Relaxed structures: Fd-3m Mg2GeO4(110) on Cc BiScO3(010)

2 cells of Mg2GeO4(110) on 1 of BiScO3(010), with [1-12] along [100]; the film is strained by +0.6% and −2.3% in the plane and +0.7% along its normal. The learned potential PET-MAD placed the film on the substrate, for up to three pairs of terminations. DFT then relaxed up to 6 Å on each side of the interface, with the rest of the substrate held and the rest of the film rigid, and the same atoms of each slab alone.

The interface (28 Bi, 28 Ge, 56 Mg, 196 O and 28 Sc atoms), relaxed in r2SCAN+rVV10:
336
Lattice="9.8554 0 0 3.1643 9.5394 0 0 0 53.76" pbc="T T F"
O 7.744 7.409 6.522
O 2.59 7.514 6.572
O 6.696 0.191 6.856
O 5.26 9.184 6.885
O 3.398 2.335 7.318
Bi 4.428 7.354 7.409
Bi 7.872 9.281 7.369
O 6.529 4.521 7.569
Sc 11.245 8.618 7.709
Sc 7.896 6.057 7.896
Sc 1.803 1.287 7.968
Sc 4.739 3.571 8.036
Bi 7.828 2.641 8.112
O 9.546 0.689 8.211
Bi 11.278 4.926 8.233
O 10.018 6.947 8.307
O 9.033 4.473 8.712
O 3.651 4.884 9.048
O 5.853 2.31 9.113
O 1.302 2.957 9.229
O 3.156 7.679 9.302
O 7.553 7.339 9.462
O 2.153 0.262 9.68
O 10.587 9.199 9.728
Bi 9.796 0.09 10.271
O 8.321 2.323 10.276
O 11.109 5.437 10.354
Bi 9.661 7.333 10.42
Sc 9.81 3.663 10.684
Sc 3.261 6.061 10.72
Sc 6.537 1.275 10.775
Sc 6.406 8.463 10.806
Bi 3.117 2.504 11.051
Bi 6.526 4.78 11.148
O 4.633 0.48 11.162
O 5.16 6.797 11.199
O 1.119 2.531 11.988
O 6.078 2.873 12.032
O 3.684 4.45 11.976
O 8.568 4.82 11.954
O 6.986 0.05 12.442
O 2.702 7.301 12.408
O 7.661 7.643 12.364
O 5.266 9.22 12.42
O 3.53 2.054 13.246
O 6.171 5.288 13.249
Bi 4.948 0.025 13.295
Bi 4.718 7.301 13.312
Sc 4.845 3.665 13.617
Sc 8.108 6.053 13.637
Sc 1.598 1.283 13.655
Sc 11.355 8.434 13.675
O 9.517 0.518 14.043
Bi 8.063 2.531 13.98
Bi 1.602 4.795 13.996
O 10.04 6.824 14.046
O 3.641 4.82 14.85
O 6.047 2.531 14.883
O 1.151 2.873 14.927
O 8.611 4.45 14.872
O 2.059 0.05 15.337
O 7.629 7.301 15.304
O 2.733 7.643 15.26
O 10.193 9.22 15.315
O 8.457 2.054 16.142
O 11.099 5.288 16.145
Bi 0.02 0.025 16.191
Bi 9.646 7.301 16.207
Sc 9.773 3.665 16.512
Sc 3.18 6.053 16.533
Sc 6.526 1.283 16.55
Sc 6.427 8.434 16.57
O 4.589 0.518 16.939
Bi 3.136 2.531 16.875
Bi 6.53 4.795 16.892
O 5.112 6.824 16.941
O 8.568 4.82 17.746
O 1.119 2.531 17.779
O 6.078 2.873 17.823
O 3.684 4.45 17.768
O 6.986 0.05 18.233
O 2.702 7.301 18.2
O 7.661 7.643 18.156
O 5.266 9.22 18.211
O 3.53 2.054 19.037
O 6.171 5.288 19.04
Bi 4.948 0.025 19.087
Bi 4.718 7.301 19.103
Sc 1.598 1.283 19.446
Sc 4.845 3.665 19.408
Sc 8.108 6.053 19.428
Sc 11.355 8.434 19.466
O 9.517 0.518 19.834
Bi 8.063 2.531 19.771
Bi 1.602 4.795 19.788
O 10.04 6.824 19.837
O 3.641 4.82 20.641
O 6.047 2.531 20.675
O 1.151 2.873 20.718
O 8.611 4.45 20.663
O 10.146 9.226 21.05
O 2.031 0.012 21.131
O 2.701 7.657 21.06
O 7.659 7.271 21.189
O 8.421 2.062 21.918
O 11.125 5.254 21.926
Bi 9.866 0.045 21.974
Bi 9.72 7.305 21.982
Sc 6.5 1.277 22.292
Sc 9.767 3.653 22.279
Sc 3.279 6.108 22.306
Sc 6.323 8.363 22.401
O 5.201 6.678 22.515
Bi 6.505 4.79 22.624
Bi 3.105 2.672 22.732
O 4.44 0.537 22.758
O 1.103 2.515 23.535
O 8.596 4.816 23.496
O 5.915 2.783 23.576
O 3.653 4.559 23.691
O 2.404 7.186 23.888
O 10.022 9.529 23.875
O 5.043 9.096 23.984
O 7.31 7.702 24.31
Bi 4.897 0.28 24.817
O 6.276 5.186 24.809
O 3.325 2.191 24.99
O 9.255 0.818 25.109
Sc 1.382 1.135 25.07
Sc 11.367 8.681 25.129
Sc 4.964 3.665 25.193
Bi 11.637 5.68 25.234
Sc 8.21 5.886 25.154
O 9.882 7.019 25.276
Bi 5.386 7.463 25.526
Bi 8.157 2.604 25.931
O 6.041 2.317 26.564
O 2.572 7.014 26.628
O 5.848 9.43 26.596
O 9.188 4.686 26.658
O 0.886 2.162 26.821
Mg 2.557 3.114 26.838
O 4.023 4.396 26.776
O 7.345 6.878 26.831
O 10.506 9.178 26.843
Mg 9.055 7.88 26.946
O 8.379 2.1 28.074
O 1.739 4.49 28.14
Mg 3.398 5.75 28.114
Ge 3.397 0.293 28.187
Mg 6.651 0.93 28.15
O 3.452 2.062 28.219
Mg 5.108 3.354 28.174
O 6.713 4.511 28.236
Ge 9.933 5.078 28.229
O 5.037 6.894 28.165
Mg 11.61 8.117 28.175
O 8.213 9.227 28.18
O 3.354 9.292 28.229
Ge 10.052 1.46 28.289
Ge 6.639 6.229 28.343
O 9.948 6.838 28.31
O 5.884 2.103 29.636
Mg 7.511 3.306 29.61
O 2.545 6.877 29.643
Mg 4.183 8.069 29.587
O 0.986 2.139 29.709
Mg 2.631 3.345 29.674
O 4.24 4.531 29.656
O 9.149 4.465 29.682
O 7.503 6.896 29.735
Mg 9.14 8.103 29.719
O 5.798 9.267 29.673
O 10.737 9.312 29.665
Ge 8.382 0.33 31.136
Mg 1.812 0.922 31.138
Ge 5.1 1.53 31.128
O 3.438 2.14 31.133
O 8.347 2.111 31.099
Mg 9.992 3.312 31.147
O 1.78 4.519 31.126
O 6.692 4.48 31.133
Ge 5.031 5.103 31.135
Mg 8.323 5.688 31.147
Ge 11.619 6.3 31.125
O 5.001 6.881 31.121
Mg 6.64 8.082 31.142
O 3.351 9.255 31.131
O 8.284 9.292 31.139
O 9.952 6.901 31.155
O 0.967 2.116 32.587
O 5.895 2.116 32.611
Mg 2.6 3.311 32.599
Mg 7.529 3.312 32.598
O 4.235 4.506 32.611
O 9.162 4.506 32.586
O 2.55 6.886 32.611
O 7.477 6.886 32.587
Mg 4.183 8.082 32.598
Mg 9.11 8.081 32.599
O 5.816 9.276 32.586
O 10.745 9.275 32.611
Ge 3.446 0.336 34.062
Mg 6.738 0.926 34.062
Ge 10.029 1.517 34.063
O 3.429 2.116 34.062
O 8.371 2.126 34.062
Mg 5.065 3.311 34.062
O 1.757 4.497 34.062
O 6.7 4.507 34.062
Ge 9.955 5.106 34.062
Mg 3.392 5.695 34.062
Ge 6.683 6.287 34.063
O 5.026 6.896 34.062
O 9.939 6.885 34.062
Mg 11.575 8.081 34.062
O 3.355 9.277 34.062
O 8.267 9.266 34.062
O 0.968 2.116 35.537
O 5.895 2.116 35.513
Mg 2.601 3.312 35.525
Mg 7.528 3.311 35.525
O 4.234 4.506 35.513
O 9.162 4.506 35.537
O 2.549 6.886 35.513
O 7.477 6.886 35.537
Mg 4.182 8.081 35.525
Mg 9.111 8.082 35.525
O 5.817 9.275 35.537
O 10.744 9.276 35.513
Ge 8.373 0.336 36.988
Mg 1.81 0.926 36.988
Ge 5.101 1.517 36.989
O 3.443 2.126 36.988
O 8.357 2.116 36.988
Mg 9.993 3.311 36.988
O 1.773 4.507 36.988
O 6.685 4.497 36.988
Ge 5.028 5.106 36.988
Mg 8.32 5.695 36.988
Ge 11.611 6.287 36.989
O 5.012 6.885 36.988
O 9.953 6.896 36.988
Mg 6.647 8.081 36.988
O 3.339 9.266 36.988
O 8.283 9.277 36.988
O 0.967 2.116 38.439
O 9.162 4.506 38.439
O 7.477 6.886 38.439
O 5.816 9.276 38.439
O 5.895 2.116 38.463
Mg 2.6 3.311 38.452
Mg 7.529 3.312 38.451
O 4.235 4.506 38.463
O 2.55 6.886 38.463
Mg 4.183 8.082 38.451
Mg 9.11 8.081 38.452
O 10.745 9.275 38.463
Ge 3.446 0.336 39.914
Mg 6.738 0.926 39.914
Ge 10.029 1.517 39.915
O 3.429 2.116 39.914
O 8.371 2.126 39.914
Mg 5.065 3.311 39.914
O 1.757 4.497 39.914
O 6.7 4.507 39.914
Ge 9.955 5.106 39.914
Mg 3.392 5.695 39.914
Ge 6.683 6.287 39.915
O 5.026 6.896 39.914
O 9.939 6.885 39.914
Mg 11.575 8.081 39.914
O 3.355 9.277 39.914
O 8.267 9.266 39.914
O 0.968 2.116 41.389
O 5.895 2.116 41.365
Mg 2.601 3.312 41.377
Mg 7.528 3.311 41.378
O 4.234 4.506 41.365
O 9.162 4.506 41.39
O 2.549 6.886 41.365
O 7.477 6.886 41.389
Mg 4.182 8.081 41.378
Mg 9.111 8.082 41.377
O 5.817 9.275 41.39
O 10.744 9.276 41.365
Ge 8.388 0.336 42.841
Mg 1.757 0.932 42.823
O 8.323 2.108 42.832
Mg 9.981 3.26 42.826
O 6.687 4.461 42.831
Ge 5.042 5.105 42.841
Mg 8.267 5.702 42.823
O 4.977 6.878 42.832
Mg 6.636 8.03 42.826
O 3.341 9.23 42.831
Ge 5.134 1.547 42.855
O 3.447 2.11 42.877
O 1.763 4.533 42.878
Ge 11.643 6.316 42.855
O 9.957 6.88 42.877
O 8.273 9.303 42.878
O 9.133 4.491 44.202
O 5.788 9.261 44.202
O 1.003 2.142 44.297
Mg 2.616 3.322 44.307
O 4.22 4.494 44.273
O 7.513 6.912 44.297
Mg 9.126 8.092 44.307
O 10.73 9.264 44.273
O 5.85 2.073 44.413
Mg 7.517 3.295 44.424
O 2.504 6.843 44.413
Mg 4.172 8.065 44.424
Ge 3.596 0.458 45.383
Ge 10.106 5.227 45.383
O 8.383 2.127 45.745
O 6.726 4.544 45.726
O 5.037 6.896 45.745
O 3.38 9.314 45.726
Mg 6.91 0.874 45.829
Ge 10.023 1.523 45.846
O 3.463 2.09 45.832
Mg 5.103 3.492 45.83
O 1.727 4.53 45.847
Mg 3.564 5.644 45.829
Ge 6.678 6.292 45.846
O 9.973 6.86 45.832
Mg 11.612 8.262 45.83
O 8.237 9.3 45.847
O 3.971 4.301 47.149
O 10.481 9.07 47.149
Mg 2.45 3.201 47.223
Mg 8.959 7.971 47.223
O 0.966 2.078 47.254
O 7.476 6.848 47.254

The strained slab of Fd-3m Mg2GeO4(110) alone (28 Ge, 56 Mg and 112 O atoms), relaxed in r2SCAN+rVV10:
196
Lattice="9.8554 0 0 3.1643 9.5394 0 0 0 33.6" pbc="T T F"
O 7.51 6.723 6.499
Mg 8.807 8.07 6.528
O 4.034 4.31 6.644
Mg 2.634 3.076 6.699
O 10.395 9.081 6.703
O 1.764 1.235 7.012
O 1.616 4.396 7.841
O 7.912 9.37 7.753
O 8.611 2.111 7.927
Mg 3.578 5.64 7.935
Ge 6.702 6.26 7.934
Mg 6.94 0.933 7.958
Mg 5.141 3.512 8.045
O 9.918 6.848 7.955
O 5.062 6.866 8.037
Mg 11.485 8.172 8.004
Ge 3.211 0.567 8.117
Ge 10.138 1.297 8.142
O 6.794 4.503 8.075
O 3.26 9.131 8.144
O 3.628 2.252 8.23
Ge 10.086 5.219 8.392
O 5.983 2.083 9.416
Mg 7.605 3.281 9.376
O 2.464 6.762 9.374
Mg 4.188 7.982 9.412
Mg 9.033 8.157 9.437
O 4.241 4.552 9.549
O 7.505 6.898 9.488
O 5.731 9.304 9.535
O 10.693 9.284 9.523
O 1.036 2.112 9.56
Mg 2.675 3.337 9.571
O 9.171 4.489 9.624
Ge 5.146 1.545 10.921
O 8.358 2.097 10.949
O 1.766 4.517 10.945
O 9.952 6.901 10.92
Mg 6.638 8.077 10.924
O 8.279 9.302 10.926
Ge 8.377 0.319 10.969
Mg 1.806 0.909 11.006
O 3.473 2.13 10.992
Mg 9.996 3.263 11.012
O 6.708 4.465 10.974
Ge 5.069 5.117 10.991
Mg 8.273 5.715 10.979
Ge 11.62 6.302 10.964
O 4.993 6.889 10.98
O 3.331 9.219 10.967
O 0.971 2.111 12.418
O 5.9 2.112 12.442
Mg 2.604 3.307 12.431
Mg 7.533 3.307 12.43
O 4.239 4.502 12.443
O 9.166 4.502 12.418
O 2.554 6.882 12.442
O 7.481 6.881 12.418
Mg 4.188 8.077 12.43
Mg 9.114 8.076 12.431
O 5.821 9.271 12.418
O 10.749 9.271 12.443
Ge 3.45 0.332 13.893
Mg 6.742 0.921 13.894
Ge 10.033 1.513 13.894
O 3.434 2.111 13.893
O 8.376 2.122 13.893
Mg 5.069 3.307 13.894
O 1.762 4.492 13.893
O 6.705 4.503 13.893
Ge 9.96 5.101 13.893
Mg 3.397 5.691 13.894
Ge 6.687 6.282 13.894
O 5.03 6.891 13.893
O 9.944 6.881 13.893
Mg 11.579 8.076 13.894
O 3.359 9.272 13.893
O 8.271 9.262 13.893
O 5.899 2.111 15.344
O 4.239 4.502 15.344
O 2.554 6.881 15.344
O 10.749 9.271 15.344
O 0.972 2.112 15.369
Mg 2.606 3.307 15.356
Mg 7.532 3.307 15.357
O 9.167 4.502 15.369
O 7.482 6.882 15.369
Mg 4.187 8.076 15.357
Mg 9.115 8.077 15.356
O 5.821 9.271 15.369
Ge 8.378 0.332 16.82
Mg 1.815 0.921 16.82
Ge 5.105 1.513 16.82
O 3.448 2.122 16.819
O 8.361 2.111 16.82
Mg 9.997 3.307 16.82
O 1.777 4.503 16.819
O 6.689 4.492 16.819
Ge 5.032 5.101 16.82
Mg 8.325 5.691 16.82
Ge 11.615 6.282 16.82
O 5.016 6.881 16.82
O 9.958 6.891 16.819
Mg 6.652 8.076 16.82
O 3.344 9.262 16.819
O 8.287 9.272 16.819
O 0.971 2.111 18.27
O 5.9 2.112 18.295
Mg 2.604 3.307 18.283
Mg 7.533 3.307 18.282
O 4.239 4.502 18.295
O 9.166 4.502 18.27
O 2.554 6.882 18.295
O 7.481 6.881 18.27
Mg 4.188 8.077 18.282
Mg 9.114 8.076 18.283
O 5.821 9.271 18.27
O 10.749 9.271 18.295
Ge 3.45 0.332 19.746
Mg 6.742 0.921 19.746
Ge 10.033 1.513 19.747
O 3.434 2.111 19.746
O 8.376 2.122 19.746
Mg 5.069 3.307 19.746
O 1.762 4.492 19.745
O 6.705 4.503 19.745
Ge 9.96 5.101 19.746
Mg 3.397 5.691 19.746
Ge 6.687 6.282 19.747
O 5.03 6.891 19.746
O 9.944 6.881 19.746
Mg 11.579 8.076 19.746
O 3.359 9.272 19.745
O 8.271 9.262 19.745
O 0.972 2.112 21.221
O 5.899 2.111 21.197
Mg 2.606 3.307 21.208
Mg 7.532 3.307 21.209
O 4.239 4.502 21.196
O 9.167 4.502 21.221
O 2.554 6.881 21.197
O 7.482 6.882 21.221
Mg 4.187 8.076 21.209
Mg 9.115 8.077 21.208
O 5.821 9.271 21.221
O 10.749 9.271 21.196
Ge 8.393 0.331 22.672
Mg 1.761 0.928 22.654
Ge 5.138 1.542 22.687
O 3.452 2.106 22.708
O 8.327 2.103 22.664
Mg 9.986 3.256 22.658
O 1.767 4.529 22.709
O 6.691 4.456 22.662
Ge 5.047 5.101 22.672
Mg 8.271 5.698 22.654
Ge 11.648 6.312 22.687
O 4.982 6.873 22.664
O 9.962 6.875 22.708
Mg 6.64 8.026 22.658
O 3.346 9.226 22.662
O 8.277 9.298 22.709
O 9.138 4.487 24.033
O 5.792 9.256 24.033
O 1.007 2.138 24.129
Mg 2.62 3.318 24.139
O 4.224 4.49 24.104
O 7.517 6.907 24.129
Mg 9.13 8.088 24.139
O 10.734 9.259 24.104
O 5.854 2.068 24.244
O 2.509 6.838 24.244
Mg 7.522 3.291 24.255
Mg 4.176 8.06 24.255
Ge 3.601 0.453 25.214
Ge 10.111 5.223 25.214
O 8.387 2.122 25.577
O 6.73 4.54 25.557
O 5.042 6.892 25.577
O 3.385 9.309 25.557
Mg 6.914 0.87 25.661
Ge 10.027 1.518 25.678
O 3.468 2.086 25.664
Mg 5.107 3.488 25.661
O 1.732 4.526 25.679
Mg 3.569 5.639 25.661
Ge 6.682 6.288 25.678
O 9.978 6.855 25.664
Mg 11.617 8.258 25.661
O 8.242 9.296 25.679
O 3.975 4.296 26.981
O 10.485 9.066 26.981
O 0.971 2.074 27.086
Mg 2.454 3.196 27.055
O 7.48 6.843 27.086
Mg 8.964 7.966 27.055

The interface (28 Bi, 28 Ge, 56 Mg, 196 O and 28 Sc atoms), relaxed in r2SCAN+rVV10:
336
Lattice="9.8554 0 0 3.1643 9.5394 0 0 0 56" pbc="T T F"
O 7.744 7.409 7.497
O 2.59 7.514 7.547
O 6.696 0.191 7.832
O 5.26 9.184 7.861
O 3.398 2.335 8.294
Bi 7.872 9.281 8.345
Bi 4.428 7.354 8.385
O 6.529 4.521 8.545
Sc 11.245 8.618 8.685
Sc 1.803 1.287 8.944
Sc 7.896 6.057 8.872
Sc 4.739 3.571 9.012
Bi 7.828 2.641 9.088
O 9.546 0.689 9.186
Bi 11.278 4.926 9.209
O 10.018 6.947 9.283
O 9.033 4.473 9.688
O 3.651 4.884 10.023
O 5.853 2.31 10.088
O 1.302 2.957 10.204
O 3.156 7.679 10.277
O 7.553 7.339 10.438
O 2.153 0.262 10.656
O 10.587 9.199 10.703
Bi 9.796 0.09 11.247
O 8.321 2.323 11.251
O 11.109 5.437 11.33
Bi 9.661 7.333 11.395
Sc 9.81 3.663 11.659
Sc 3.261 6.061 11.696
Sc 6.537 1.275 11.751
Sc 6.406 8.463 11.782
Bi 3.117 2.504 12.027
O 4.633 0.48 12.138
Bi 6.526 4.78 12.124
O 5.16 6.797 12.174
O 8.568 4.82 12.93
O 1.119 2.531 12.963
O 6.078 2.873 13.007
O 3.684 4.45 12.952
O 7.661 7.643 13.34
O 6.986 0.05 13.418
O 2.702 7.301 13.384
O 5.266 9.22 13.395
O 3.53 2.054 14.222
O 6.171 5.288 14.225
Bi 4.948 0.025 14.271
Bi 4.718 7.301 14.288
Sc 1.598 1.283 14.63
Sc 4.845 3.665 14.593
Sc 8.108 6.053 14.613
Sc 11.355 8.434 14.651
O 9.517 0.518 15.019
Bi 8.063 2.531 14.956
Bi 1.602 4.795 14.972
O 10.04 6.824 15.021
O 8.611 4.45 15.848
O 3.641 4.82 15.826
O 6.047 2.531 15.859
O 1.151 2.873 15.903
O 2.733 7.643 16.236
O 2.059 0.05 16.313
O 7.629 7.301 16.28
O 10.193 9.22 16.291
O 8.457 2.054 17.117
O 11.099 5.288 17.12
Bi 0.02 0.025 17.167
Bi 9.646 7.301 17.183
Sc 6.526 1.283 17.526
Sc 9.773 3.665 17.488
Sc 3.18 6.053 17.509
Sc 6.427 8.434 17.546
O 4.589 0.518 17.914
Bi 3.136 2.531 17.851
Bi 6.53 4.795 17.868
O 5.112 6.824 17.917
O 3.684 4.45 18.743
O 8.568 4.82 18.721
O 1.119 2.531 18.755
O 6.078 2.873 18.799
O 7.661 7.643 19.131
O 6.986 0.05 19.209
O 2.702 7.301 19.175
O 5.266 9.22 19.187
O 3.53 2.054 20.013
O 6.171 5.288 20.016
Bi 4.948 0.025 20.062
Bi 4.718 7.301 20.079
Sc 1.598 1.283 20.422
Sc 4.845 3.665 20.384
Sc 8.108 6.053 20.404
Sc 11.355 8.434 20.442
Bi 8.063 2.531 20.747
O 9.517 0.518 20.81
Bi 1.602 4.795 20.763
O 10.04 6.824 20.813
O 8.611 4.45 21.639
O 3.641 4.82 21.617
O 6.047 2.531 21.65
O 1.151 2.873 21.694
O 2.715 7.627 21.991
O 10.139 9.213 22.057
O 5.192 9.503 22.067
O 7.645 7.259 22.152
O 8.391 2.061 22.913
O 11.124 5.234 22.906
Bi 9.722 7.262 22.95
Bi 9.867 0.074 22.964
Sc 6.458 1.287 23.255
Sc 9.815 3.604 23.309
Sc 3.243 6.134 23.277
Sc 6.318 8.353 23.318
Bi 6.513 4.773 23.599
O 5.185 6.68 23.608
O 4.35 0.568 23.725
Bi 3.136 2.652 23.73
O 1.108 2.078 24.208
O 8.555 4.761 24.438
O 5.759 2.82 24.491
O 12.181 7.29 24.783
O 6.705 0.043 24.868
O 3.584 4.696 24.858
O 5.147 9.071 24.979
O 7.35 7.603 25.273
Bi 4.729 0.272 25.826
O 6.322 5.098 25.828
O 3.32 2.128 25.923
O 9.216 0.727 26.021
Sc 1.326 1.092 26.006
Sc 11.178 8.687 25.979
O 11.031 3.979 26.122
Sc 4.966 3.628 26.227
Sc 8.332 5.749 26.162
Bi 2.137 5.723 26.33
O 9.922 6.927 26.335
Bi 5.466 7.343 26.326
Bi 8.219 2.547 26.998
O 6.001 2.228 27.553
O 5.791 9.328 27.568
Mg 2.301 3.139 27.718
O 3.927 4.307 27.816
O 8.939 4.595 27.843
O 7.284 6.791 27.817
O 0.747 1.971 27.868
Mg 9.014 7.79 27.932
O 10.544 9.027 27.877
Mg 6.579 0.833 29.115
O 8.297 1.96 29.14
Ge 3.311 0.205 29.153
O 3.309 1.981 29.159
Mg 4.997 3.185 29.163
O 1.65 4.413 29.206
O 4.908 6.748 29.185
O 8.145 9.146 29.165
Ge 9.958 1.28 29.337
O 6.556 4.401 29.295
Ge 9.84 4.99 29.295
Mg 3.4 5.494 29.345
Ge 6.543 6.124 29.302
O 9.909 6.759 29.335
O 3.254 9.103 29.26
Mg 11.461 8.084 29.384
O 5.783 1.971 30.649
Mg 7.409 3.198 30.629
Mg 4.132 7.936 30.606
Mg 2.523 3.16 30.676
O 4.15 4.334 30.74
O 9.058 4.356 30.74
O 2.468 6.747 30.671
O 7.402 6.776 30.725
Mg 9.003 8.009 30.732
O 5.726 9.16 30.661
O 10.611 9.225 30.736
O 0.879 1.984 30.75
Ge 5.009 1.404 32.149
O 8.252 1.998 32.14
O 1.69 4.387 32.15
O 4.911 6.747 32.146
Ge 8.293 0.224 32.19
Mg 1.725 0.787 32.169
O 3.341 2.001 32.16
Mg 9.896 3.188 32.179
O 6.61 4.352 32.176
Ge 4.955 4.966 32.182
Mg 8.226 5.569 32.168
Ge 11.519 6.164 32.162
O 9.86 6.785 32.169
Mg 6.548 7.956 32.158
O 3.255 9.124 32.153
O 8.182 9.165 32.174
O 0.873 1.987 33.617
O 5.801 1.987 33.641
Mg 2.506 3.182 33.63
Mg 7.435 3.183 33.629
O 4.141 4.377 33.641
O 9.068 4.377 33.617
O 2.456 6.757 33.641
O 7.383 6.757 33.617
Mg 4.089 7.953 33.629
Mg 9.016 7.952 33.63
O 5.723 9.147 33.617
O 10.65 9.147 33.641
Ge 3.352 0.207 35.092
Mg 6.644 0.797 35.093
Ge 9.935 1.388 35.093
O 3.335 1.987 35.092
O 8.277 1.997 35.092
Mg 4.971 3.182 35.093
O 1.663 4.368 35.092
O 6.606 4.378 35.092
Ge 9.861 4.977 35.092
Mg 3.299 5.566 35.093
Ge 6.589 6.158 35.093
O 4.932 6.767 35.092
O 9.845 6.757 35.092
Mg 11.481 7.952 35.093
O 3.261 9.148 35.092
O 8.173 9.137 35.092
O 5.801 1.987 36.543
O 4.141 4.377 36.543
O 2.455 6.757 36.543
O 10.65 9.147 36.543
O 0.874 1.987 36.568
Mg 2.507 3.183 36.555
Mg 7.434 3.182 36.556
O 9.068 4.377 36.568
O 7.383 6.757 36.568
Mg 4.088 7.952 36.556
Mg 9.017 7.953 36.555
O 5.723 9.147 36.568
Ge 8.279 0.207 38.019
Mg 1.716 0.797 38.019
Ge 5.007 1.388 38.019
O 3.35 1.997 38.018
O 8.263 1.987 38.019
Mg 9.899 3.182 38.019
O 1.679 4.378 38.018
O 6.591 4.368 38.018
Ge 4.934 4.977 38.019
Mg 8.226 5.566 38.019
Ge 11.517 6.158 38.019
O 4.918 6.757 38.019
O 9.859 6.767 38.018
Mg 6.553 7.952 38.019
O 3.245 9.137 38.018
O 8.189 9.148 38.018
O 0.873 1.987 39.47
O 5.801 1.987 39.494
Mg 2.506 3.182 39.482
Mg 7.435 3.183 39.481
O 4.141 4.377 39.494
O 9.068 4.377 39.469
O 2.456 6.757 39.494
O 7.383 6.757 39.47
Mg 4.089 7.953 39.481
Mg 9.016 7.952 39.482
O 5.723 9.147 39.469
O 10.65 9.147 39.494
Ge 3.352 0.207 40.945
Mg 6.644 0.797 40.945
Ge 9.935 1.388 40.945
O 3.335 1.987 40.945
O 8.277 1.997 40.945
Mg 4.971 3.182 40.945
O 1.663 4.368 40.944
O 6.606 4.378 40.945
Ge 9.861 4.977 40.945
Mg 3.299 5.566 40.945
Ge 6.589 6.158 40.945
O 4.932 6.767 40.945
O 9.845 6.757 40.945
Mg 11.481 7.952 40.945
O 3.261 9.148 40.945
O 8.173 9.137 40.944
O 0.874 1.987 42.42
O 5.801 1.987 42.396
Mg 2.507 3.183 42.407
Mg 7.434 3.182 42.408
O 4.141 4.377 42.395
O 9.068 4.377 42.42
O 2.455 6.757 42.396
O 7.383 6.757 42.42
Mg 4.088 7.952 42.408
Mg 9.017 7.953 42.407
O 5.723 9.147 42.42
O 10.65 9.147 42.395
Ge 8.335 0.231 43.816
Ge 4.965 1.362 43.816
Ge 4.989 5.001 43.816
Ge 11.474 6.131 43.816
Mg 1.713 0.801 43.915
O 3.324 2.004 43.884
O 8.268 2.002 43.881
Mg 9.898 3.182 43.903
O 1.664 4.363 43.881
O 6.628 4.354 43.88
Mg 8.223 5.571 43.915
O 4.922 6.772 43.881
O 9.834 6.774 43.884
Mg 6.552 7.952 43.903
O 3.283 9.123 43.88
O 8.174 9.133 43.881
O 5.842 1.973 45.223
O 4.089 4.344 45.197
O 2.496 6.743 45.223
O 10.599 9.114 45.197
O 0.826 1.963 45.35
O 7.336 6.732 45.35
Mg 2.417 3.155 45.444
Mg 8.927 7.924 45.444
Mg 7.564 3.206 45.521
O 9.123 4.469 45.47
Mg 4.218 7.976 45.521
O 5.777 9.239 45.47
Mg 4.973 3.168 46.43
Mg 11.483 7.938 46.43
Mg 6.686 0.795 46.475
Mg 3.341 5.565 46.475
Ge 9.869 1.226 46.824
O 8.218 1.83 46.835
O 6.452 4.247 46.772
Ge 6.524 5.996 46.824
O 4.872 6.599 46.835
O 3.106 9.017 46.772
O 3.453 2.139 46.895
O 1.811 4.504 46.921
O 9.963 6.909 46.895
O 8.321 9.273 46.921
Ge 3.361 0.381 46.971
Ge 9.871 5.151 46.971
O 0.979 1.567 48.178
O 7.489 6.337 48.178
Mg 1.276 3.345 48.452
O 9.615 4.461 48.51
Mg 7.786 8.114 48.452
O 6.269 9.231 48.51
